Relaxed structures from a DFT study of MeSH adsorbed on bare anatase TiO2(101)

They can include metastable forms and reference structures, such as a clean host or a free molecule. Learned potentials proposed many of the starting structures, and made any amorphous part.

A slab (CH4O96STi48), relaxed in r2SCAN+rVV10 with the first 36 atoms held:
150
Lattice="11.3252 0 0 0 10.2475 0 0 0 34" pbc="T T F"
O 3.773 1.525 5
O 7.548 1.525 5
O 11.323 1.525 5
O 1.885 6.649 5
O 5.661 6.649 5
O 9.436 6.649 5
O 1.886 3.627 5.66
O 5.661 3.627 5.66
O 9.436 3.627 5.66
O 3.773 8.751 5.66
O 7.548 8.751 5.66
O 11.323 8.751 5.66
Ti 3.774 3.12 5.878
Ti 7.549 3.12 5.878
Ti 11.324 3.12 5.878
Ti 1.886 8.243 5.878
Ti 5.661 8.243 5.878
Ti 9.436 8.243 5.878
Ti 3.773 0.345 6.408
Ti 7.548 0.345 6.408
Ti 11.323 0.345 6.408
O 3.773 5.083 6.402
O 7.548 5.083 6.402
O 11.323 5.083 6.402
Ti 1.885 5.469 6.408
Ti 5.66 5.469 6.408
Ti 9.435 5.469 6.408
O 1.886 10.207 6.402
O 5.661 10.207 6.402
O 9.436 10.207 6.402
O 3.773 2.171 7.378
O 7.549 2.171 7.378
O 11.324 2.171 7.378
O 1.886 7.295 7.378
O 5.661 7.295 7.378
O 9.436 7.295 7.378
O 1.886 5.041 8.449
O 5.66 5.042 8.45
O 9.436 5.042 8.45
O 3.774 10.162 8.451
O 7.548 10.159 8.458
O 11.322 10.162 8.452
Ti 3.773 1.669 9.322
Ti 7.549 1.657 9.32
Ti 11.323 1.668 9.322
Ti 1.886 6.795 9.321
Ti 5.662 6.795 9.32
Ti 9.435 6.795 9.32
O 1.886 2.068 9.37
O 5.662 2.067 9.371
O 9.435 2.066 9.371
O 3.774 7.194 9.37
O 7.548 7.194 9.372
O 11.323 7.194 9.37
O 3.774 3.565 9.938
O 7.548 3.564 9.936
O 11.323 3.564 9.938
O 1.886 8.688 9.947
O 5.661 8.688 9.95
Ti 1.886 3.95 9.986
Ti 5.664 3.947 9.985
Ti 9.433 3.948 9.986
O 9.436 8.687 9.951
Ti 3.774 9.076 9.991
Ti 7.549 9.07 10.014
Ti 11.323 9.075 9.993
O 0 0.608 10.845
O 3.772 0.609 10.844
O 7.548 0.605 10.849
O 1.886 5.732 10.841
O 5.665 5.734 10.844
O 9.432 5.733 10.844
O 1.885 3.528 11.954
O 5.663 3.529 11.95
O 9.434 3.528 11.951
O 7.548 8.643 11.985
O 3.778 8.652 11.963
O 11.32 8.651 11.964
Ti 3.772 0.187 12.816
Ti 7.549 0.166 12.819
Ti 11.324 0.186 12.816
Ti 1.886 5.313 12.807
Ti 5.663 5.318 12.802
Ti 9.434 5.317 12.804
O 1.885 0.57 12.861
O 5.661 0.569 12.858
O 9.435 0.569 12.859
O 3.774 5.702 12.856
O 7.548 5.698 12.876
O 11.323 5.701 12.858
O -0.001 2.067 13.427
O 3.773 2.067 13.427
O 7.548 2.068 13.429
O 1.885 7.193 13.429
Ti 1.885 2.47 13.477
Ti 5.665 2.462 13.466
Ti 9.432 2.462 13.468
O 5.661 7.186 13.459
O 9.436 7.187 13.455
Ti 3.772 7.593 13.484
Ti 11.324 7.593 13.488
Ti 7.549 7.582 13.551
O 1.887 4.222 14.345
O 5.653 4.218 14.337
O 9.444 4.217 14.339
O 11.322 9.349 14.358
O 3.774 9.351 14.356
O 7.548 9.355 14.369
O 1.886 1.971 15.428
O 5.658 1.973 15.417
O 9.441 1.97 15.418
O 0.016 7.102 15.433
O 3.748 7.106 15.428
O 7.555 7.108 15.486
Ti 5.668 3.82 16.348
Ti 1.886 3.796 16.388
Ti 9.436 3.816 16.353
O 0.003 4.189 16.374
O 3.77 4.19 16.376
O 7.55 4.214 16.351
Ti 3.777 8.932 16.4
Ti 7.545 8.909 16.411
Ti 11.318 8.93 16.401
O 1.886 9.319 16.405
O 5.659 9.325 16.399
O 9.434 9.319 16.409
Ti 1.885 1.025 16.929
Ti 5.667 1.039 16.923
Ti 9.428 1.035 16.924
Ti 0.008 6.149 16.928
Ti 3.763 6.148 16.917
O 9.458 5.645 17.135
O 5.642 5.651 17.119
Ti 7.55 6.133 17.053
O 3.776 0.529 17.16
O 7.546 0.536 17.156
O 11.32 0.529 17.156
O 1.886 5.635 17.169
O 1.889 2.627 17.804
O 9.407 2.647 17.789
O 5.685 2.653 17.789
O 3.785 7.744 17.807
O 11.322 7.748 17.808
O 7.527 7.785 17.85
H 7.727 3.823 19.235
H 5.324 4.465 19.539
S 7.638 5.127 19.562
H 5.567 6.154 20.066
C 5.925 5.13 20.155
H 5.897 4.817 21.196

A slab (CH4O96STi48), relaxed in r2SCAN+rVV10 with the first 36 atoms held:
150
Lattice="11.3252 0 0 0 10.2475 0 0 0 34" pbc="T T F"
O 3.773 1.525 5
O 7.548 1.525 5
O 11.323 1.525 5
O 1.885 6.649 5
O 5.661 6.649 5
O 9.436 6.649 5
O 1.886 3.627 5.66
O 5.661 3.627 5.66
O 9.436 3.627 5.66
O 3.773 8.751 5.66
O 7.548 8.751 5.66
O 11.323 8.751 5.66
Ti 3.774 3.12 5.878
Ti 7.549 3.12 5.878
Ti 11.324 3.12 5.878
Ti 1.886 8.243 5.878
Ti 5.661 8.243 5.878
Ti 9.436 8.243 5.878
Ti 3.773 0.345 6.408
Ti 7.548 0.345 6.408
Ti 11.323 0.345 6.408
O 3.773 5.083 6.402
O 7.548 5.083 6.402
O 11.323 5.083 6.402
Ti 1.885 5.469 6.408
Ti 5.66 5.469 6.408
Ti 9.435 5.469 6.408
O 1.886 10.207 6.402
O 5.661 10.207 6.402
O 9.436 10.207 6.402
O 3.773 2.171 7.378
O 7.549 2.171 7.378
O 11.324 2.171 7.378
O 1.886 7.295 7.378
O 5.661 7.295 7.378
O 9.436 7.295 7.378
O 11.323 10.165 8.449
O 1.886 5.039 8.451
O 5.661 5.036 8.458
O 9.434 5.039 8.452
O 3.773 10.166 8.45
O 7.549 10.166 8.45
Ti 3.774 1.672 9.32
Ti 7.547 1.671 9.32
Ti 11.323 1.671 9.32
Ti 1.885 6.793 9.322
Ti 5.661 6.781 9.32
Ti 9.435 6.793 9.322
O 1.886 2.071 9.371
O 5.661 2.071 9.372
O 9.435 2.071 9.371
O 3.774 7.191 9.371
O 7.548 7.191 9.371
O 11.323 7.192 9.369
O 3.774 3.564 9.95
O 11.323 3.565 9.947
O 1.886 8.688 9.939
O 5.661 8.688 9.936
O 9.435 8.688 9.939
O 7.548 3.564 9.95
Ti 5.661 3.947 10.014
Ti 1.886 3.952 9.991
Ti 9.435 3.952 9.993
Ti 3.776 9.072 9.985
Ti 7.545 9.072 9.986
Ti 11.323 9.074 9.986
O 3.777 0.611 10.844
O 7.544 0.61 10.844
O 11.323 0.609 10.841
O 1.884 5.733 10.844
O 5.661 5.729 10.849
O 9.437 5.733 10.845
O 1.89 3.529 11.963
O 5.66 3.52 11.985
O 9.432 3.528 11.964
O 3.775 8.653 11.95
O 7.546 8.653 11.951
O 11.323 8.653 11.955
Ti 3.775 0.196 12.802
Ti 7.547 0.194 12.804
Ti 11.323 0.19 12.807
Ti 1.884 5.312 12.816
Ti 5.661 5.29 12.819
Ti 9.436 5.31 12.816
O 1.886 0.579 12.856
O 5.66 0.575 12.876
O 9.435 0.578 12.858
O 3.773 5.694 12.858
O 7.547 5.693 12.859
O 11.323 5.695 12.862
O 11.322 2.071 13.428
O 1.885 7.192 13.427
O 5.66 7.192 13.43
O 9.436 7.192 13.428
O 3.773 2.064 13.459
O 7.548 2.064 13.455
Ti 1.885 2.47 13.484
Ti 9.436 2.47 13.488
Ti 3.777 7.586 13.466
Ti 7.543 7.587 13.468
Ti 11.323 7.594 13.477
Ti 5.661 2.459 13.551
O -0.001 9.347 14.345
O 3.764 9.342 14.337
O 7.556 9.342 14.339
O 1.886 4.228 14.356
O 5.66 4.233 14.369
O 9.434 4.226 14.358
O 1.858 1.984 15.428
O 9.453 1.98 15.433
O 3.77 7.097 15.418
O 7.552 7.095 15.419
O 11.323 7.095 15.428
O 5.668 1.986 15.486
Ti 3.779 8.945 16.346
Ti 1.889 3.809 16.4
Ti 5.657 3.787 16.411
Ti 9.43 3.807 16.401
O 3.77 4.203 16.399
O 7.546 4.197 16.409
O 11.323 4.197 16.405
Ti 7.548 8.941 16.354
Ti 11.323 8.921 16.388
O 1.882 9.315 16.376
O 5.662 9.339 16.351
O 9.44 9.314 16.374
Ti 1.874 1.026 16.916
Ti 9.445 1.026 16.928
Ti 11.322 6.15 16.929
Ti 3.779 6.165 16.924
Ti 7.54 6.16 16.924
O 3.753 0.529 17.116
O 7.569 0.522 17.136
Ti 5.663 1.011 17.053
O 11.323 0.512 17.169
O 1.888 5.654 17.161
O 5.658 5.661 17.157
O 9.432 5.654 17.157
O 1.898 2.621 17.806
O 9.434 2.625 17.808
O 5.639 2.662 17.85
O 0 7.752 17.805
O 3.797 7.779 17.789
O 7.518 7.772 17.79
H 5.792 8.947 19.232
H 3.408 9.631 19.537
S 5.734 0.004 19.562
H 3.678 1.074 20.046
C 4.018 0.044 20.148
H 3.981 9.99 21.192

A slab (CH4O96STi48), relaxed in r2SCAN+rVV10 with the first 36 atoms held:
150
Lattice="11.3252 0 0 0 10.2475 0 0 0 34" pbc="T T F"
O 3.773 1.525 5
O 7.548 1.525 5
O 11.323 1.525 5
O 1.885 6.649 5
O 5.661 6.649 5
O 9.436 6.649 5
O 1.886 3.627 5.66
O 5.661 3.627 5.66
O 9.436 3.627 5.66
O 3.773 8.751 5.66
O 7.548 8.751 5.66
O 11.323 8.751 5.66
Ti 3.774 3.12 5.878
Ti 7.549 3.12 5.878
Ti 11.324 3.12 5.878
Ti 1.886 8.243 5.878
Ti 5.661 8.243 5.878
Ti 9.436 8.243 5.878
Ti 3.773 0.345 6.408
Ti 7.548 0.345 6.408
Ti 11.323 0.345 6.408
O 3.773 5.083 6.402
O 7.548 5.083 6.402
O 11.323 5.083 6.402
Ti 1.885 5.469 6.408
Ti 5.66 5.469 6.408
Ti 9.435 5.469 6.408
O 1.886 10.207 6.402
O 5.661 10.207 6.402
O 9.436 10.207 6.402
O 3.773 2.171 7.378
O 7.549 2.171 7.378
O 11.324 2.171 7.378
O 1.886 7.295 7.378
O 5.661 7.295 7.378
O 9.436 7.295 7.378
O 7.548 10.165 8.449
O 11.323 10.166 8.45
O 1.886 5.036 8.458
O 5.66 5.039 8.452
O 9.437 5.039 8.451
O 3.774 10.166 8.45
Ti 0 1.672 9.32
Ti 3.773 1.671 9.32
Ti 7.549 1.671 9.32
Ti 1.886 6.781 9.32
Ti 5.661 6.792 9.322
Ti 9.436 6.793 9.322
O 1.886 2.07 9.373
O 5.661 2.071 9.37
O 9.436 2.071 9.37
O -0.001 7.19 9.371
O 3.773 7.19 9.371
O 7.548 7.192 9.369
O -0.001 3.564 9.95
O 7.549 3.565 9.947
O 1.886 8.688 9.936
O 5.661 8.688 9.939
O 9.436 8.688 9.939
O 3.773 3.564 9.95
Ti 1.886 3.947 10.014
Ti 5.661 3.952 9.993
Ti 9.436 3.952 9.991
Ti 0.002 9.071 9.985
Ti 3.77 9.072 9.986
Ti 7.548 9.074 9.986
O 0.003 0.61 10.844
O 3.77 0.61 10.844
O 7.548 0.608 10.841
O 1.886 5.729 10.849
O 5.663 5.732 10.845
O 9.434 5.732 10.844
O 1.886 3.519 11.985
O 5.657 3.527 11.964
O 9.441 3.528 11.963
O 0.001 8.652 11.95
O 3.771 8.652 11.951
O 7.548 8.652 11.955
Ti 0.001 0.194 12.802
Ti 3.772 0.193 12.803
Ti 7.549 0.189 12.807
Ti 1.886 5.289 12.819
Ti 5.661 5.31 12.816
Ti 9.435 5.311 12.816
O 1.886 0.574 12.876
O 5.661 0.577 12.858
O 9.437 0.579 12.856
O -0.001 5.693 12.858
O 3.773 5.692 12.859
O 7.548 5.694 12.861
O 7.548 2.07 13.429
O 1.886 7.191 13.43
O 5.662 7.191 13.427
O 9.436 7.191 13.427
O -0.001 2.063 13.458
O 3.774 2.063 13.455
Ti 5.662 2.469 13.488
Ti 9.435 2.47 13.484
Ti 0.003 7.586 13.466
Ti 3.769 7.586 13.468
Ti 7.548 7.593 13.477
Ti 1.887 2.458 13.551
O 3.782 9.341 14.339
O 7.55 9.346 14.345
O 11.316 9.341 14.338
O 1.886 4.232 14.369
O 5.659 4.226 14.358
O 9.437 4.227 14.356
O 5.679 1.979 15.433
O 9.411 1.983 15.428
O 3.778 7.094 15.418
O 7.549 7.094 15.428
O 11.321 7.096 15.417
O 1.893 1.984 15.486
Ti 0.005 8.943 16.348
Ti 1.883 3.785 16.411
Ti 5.656 3.806 16.401
Ti 9.44 3.808 16.4
O 3.772 4.195 16.409
O 7.549 4.195 16.405
O 11.321 4.202 16.399
Ti 3.774 8.94 16.353
Ti 7.55 8.92 16.388
O 1.888 9.338 16.352
O 5.667 9.313 16.374
O 9.434 9.314 16.376
Ti 5.671 1.025 16.928
Ti 9.426 1.024 16.917
Ti 7.548 6.149 16.929
Ti 0.005 6.163 16.923
Ti 3.766 6.159 16.923
O 3.796 0.521 17.134
O 11.305 0.526 17.121
Ti 1.888 1.01 17.054
O 7.55 0.511 17.168
O 1.884 5.66 17.156
O 5.658 5.653 17.156
O 9.439 5.652 17.16
O 5.66 2.624 17.807
O 9.448 2.62 17.807
O 1.865 2.662 17.85
O 0.022 7.776 17.789
O 3.745 7.771 17.789
O 7.552 7.751 17.804
H 2.072 8.947 19.236
H 10.992 9.59 19.544
S 1.982 0.004 19.562
H 11.238 1.03 20.076
C 0.27 0.005 20.161
H 0.246 9.936 21.201

A slab (CH4O96STi48), relaxed in r2SCAN+rVV10 with the first 36 atoms held:
150
Lattice="11.3252 0 0 0 10.2475 0 0 0 34" pbc="T T F"
O 3.773 1.525 5
O 7.548 1.525 5
O 11.323 1.525 5
O 1.885 6.649 5
O 5.661 6.649 5
O 9.436 6.649 5
O 1.886 3.627 5.66
O 5.661 3.627 5.66
O 9.436 3.627 5.66
O 3.773 8.751 5.66
O 7.548 8.751 5.66
O 11.323 8.751 5.66
Ti 3.774 3.12 5.878
Ti 7.549 3.12 5.878
Ti 11.324 3.12 5.878
Ti 1.886 8.243 5.878
Ti 5.661 8.243 5.878
Ti 9.436 8.243 5.878
Ti 3.773 0.345 6.408
Ti 7.548 0.345 6.408
Ti 11.323 0.345 6.408
O 3.773 5.083 6.402
O 7.548 5.083 6.402
O 11.323 5.083 6.402
Ti 1.885 5.469 6.408
Ti 5.66 5.469 6.408
Ti 9.435 5.469 6.408
O 1.886 10.207 6.402
O 5.661 10.207 6.402
O 9.436 10.207 6.402
O 3.773 2.171 7.378
O 7.549 2.171 7.378
O 11.324 2.171 7.378
O 1.886 7.295 7.378
O 5.661 7.295 7.378
O 9.436 7.295 7.378
O 5.661 5.041 8.448
O 1.886 5.042 8.45
O 9.436 5.042 8.45
O 3.772 10.162 8.452
O 7.549 10.163 8.451
O 11.323 10.16 8.458
Ti 3.773 1.669 9.321
Ti 7.549 1.669 9.322
Ti 11.324 1.657 9.32
Ti 1.885 6.794 9.321
Ti 5.661 6.795 9.321
Ti 9.437 6.795 9.32
O 1.885 2.067 9.371
O 5.661 2.068 9.368
O 9.437 2.067 9.371
O 3.773 7.194 9.371
O 7.549 7.194 9.37
O 11.323 7.193 9.373
O 3.773 3.564 9.938
O 7.549 3.565 9.938
O 11.323 3.564 9.937
O 1.885 8.688 9.949
O 5.661 8.688 9.947
O 9.437 8.688 9.949
Ti 1.883 3.948 9.987
Ti 5.661 3.95 9.985
Ti 9.439 3.947 9.986
Ti 3.773 9.075 9.992
Ti 7.549 9.076 9.991
Ti 11.324 9.071 10.013
O 3.775 0.609 10.844
O 7.547 0.609 10.844
O 11.323 0.605 10.849
O 1.882 5.734 10.845
O 5.661 5.731 10.841
O 9.44 5.733 10.845
O 1.884 3.528 11.952
O 5.661 3.527 11.953
O 9.438 3.528 11.952
O 11.324 8.643 11.985
O 3.768 8.652 11.963
O 7.553 8.653 11.961
Ti -0.001 0.165 12.82
Ti 3.773 0.186 12.815
Ti 7.548 0.188 12.816
Ti 1.884 5.315 12.806
Ti 5.66 5.312 12.806
Ti 9.439 5.317 12.803
O 1.885 0.569 12.859
O 5.661 0.57 12.861
O 9.437 0.569 12.859
O 3.772 5.7 12.858
O 7.55 5.699 12.858
O 11.323 5.698 12.875
O 3.774 2.067 13.428
O 7.548 2.067 13.429
O 11.323 2.067 13.43
O 5.661 7.194 13.421
Ti 1.881 2.462 13.47
Ti 5.66 2.469 13.476
Ti 9.441 2.461 13.468
O 1.886 7.186 13.459
O 9.436 7.186 13.455
Ti 3.774 7.592 13.485
Ti 7.547 7.593 13.481
Ti 11.324 7.582 13.549
O 1.89 4.216 14.34
O 5.66 4.221 14.343
O 9.433 4.217 14.34
O 3.772 9.35 14.356
O 7.551 9.35 14.356
O 11.324 9.355 14.37
O 1.887 1.969 15.419
O 5.661 1.967 15.427
O 9.434 1.97 15.421
O 3.804 7.103 15.428
O 7.521 7.106 15.423
O 11.319 7.107 15.486
Ti 1.888 3.812 16.359
Ti 5.659 3.79 16.387
Ti 9.436 3.818 16.35
O 3.78 4.185 16.374
O 7.543 4.186 16.366
O 11.323 4.21 16.367
Ti 3.77 8.929 16.398
Ti 7.554 8.928 16.398
Ti 11.323 8.906 16.414
O 1.885 9.316 16.407
O 5.663 9.316 16.404
O 9.436 9.322 16.404
Ti 1.878 1.035 16.925
Ti 5.661 1.021 16.928
Ti 9.443 1.037 16.926
Ti 3.786 6.148 16.921
Ti 7.534 6.143 16.909
Ti 0.007 6.127 17.046
O 9.41 5.646 17.121
O 1.911 5.653 17.107
O 3.772 0.526 17.155
O 7.553 0.525 17.16
O 11.322 0.533 17.161
O 5.662 5.63 17.167
O 1.867 2.645 17.788
O 5.665 2.623 17.803
O 9.454 2.65 17.794
O 3.771 7.745 17.804
O 7.561 7.737 17.804
O 11.317 7.778 17.853
H 10.586 4.025 19.274
S 0.014 5.11 19.555
H 9.239 6.317 19.629
C 10.06 6.139 20.319
H 10.54 7.089 20.543
H 9.71 5.675 21.238
